Relaxed structures from a DFT study of gaseous AlMe2Br; name: bromodimethylaluminium

They can include metastable forms and fragments. An ion may have rearranged or come apart. Learned potentials proposed many of the starting structures.

The neutral form of AlMe2Br (1 Al, 1 Br, 2 C and 6 H atoms, singlet), relaxed in ωB97X-D3(BJ):
10
pbc="F F F"
Al -0.227 0.003 0.517
C -1.338 -0.704 -0.91
H -1.84 -1.625 -0.6
H -0.771 -0.907 -1.823
H -2.128 0.012 -1.163
C 1.581 0.694 0.359
H 1.905 0.79 -0.681
H 2.288 0.031 0.87
H 1.67 1.673 0.84
Br -1.14 0.034 2.59

The cation of AlMe2Br (1 Al, 1 Br, 2 C and 6 H atoms, charge +1, doublet), relaxed in ωB97X-D3(BJ):
10
pbc="F F F"
Al -0.251 0.291 0.812
C -1.24 -0.83 -0.851
H -1.47 -1.724 -0.27
H -0.465 -0.899 -1.609
H -2.051 -0.119 -1.008
C 1.545 0.637 0.209
H 1.53 1.252 -0.693
H 2.065 -0.3 -0.001
H 2.06 1.172 1.013
Br -1.724 0.519 2.4

The anion of AlMe2Br (1 Al, 1 Br, 2 C and 6 H atoms, charge -1, doublet), relaxed in ωB97X-D3(BJ):
10
pbc="F F F"
Al -0.716 0.601 -0.056
C -0.049 -0.44 -1.631
H -0.431 -1.469 -1.625
H 1.049 -0.488 -1.603
H -0.335 0.018 -2.583
C -0.06 -0.143 1.683
H -0.357 0.475 2.537
H 1.038 -0.19 1.674
H -0.439 -1.158 1.856
Br 0.3 2.793 -0.25
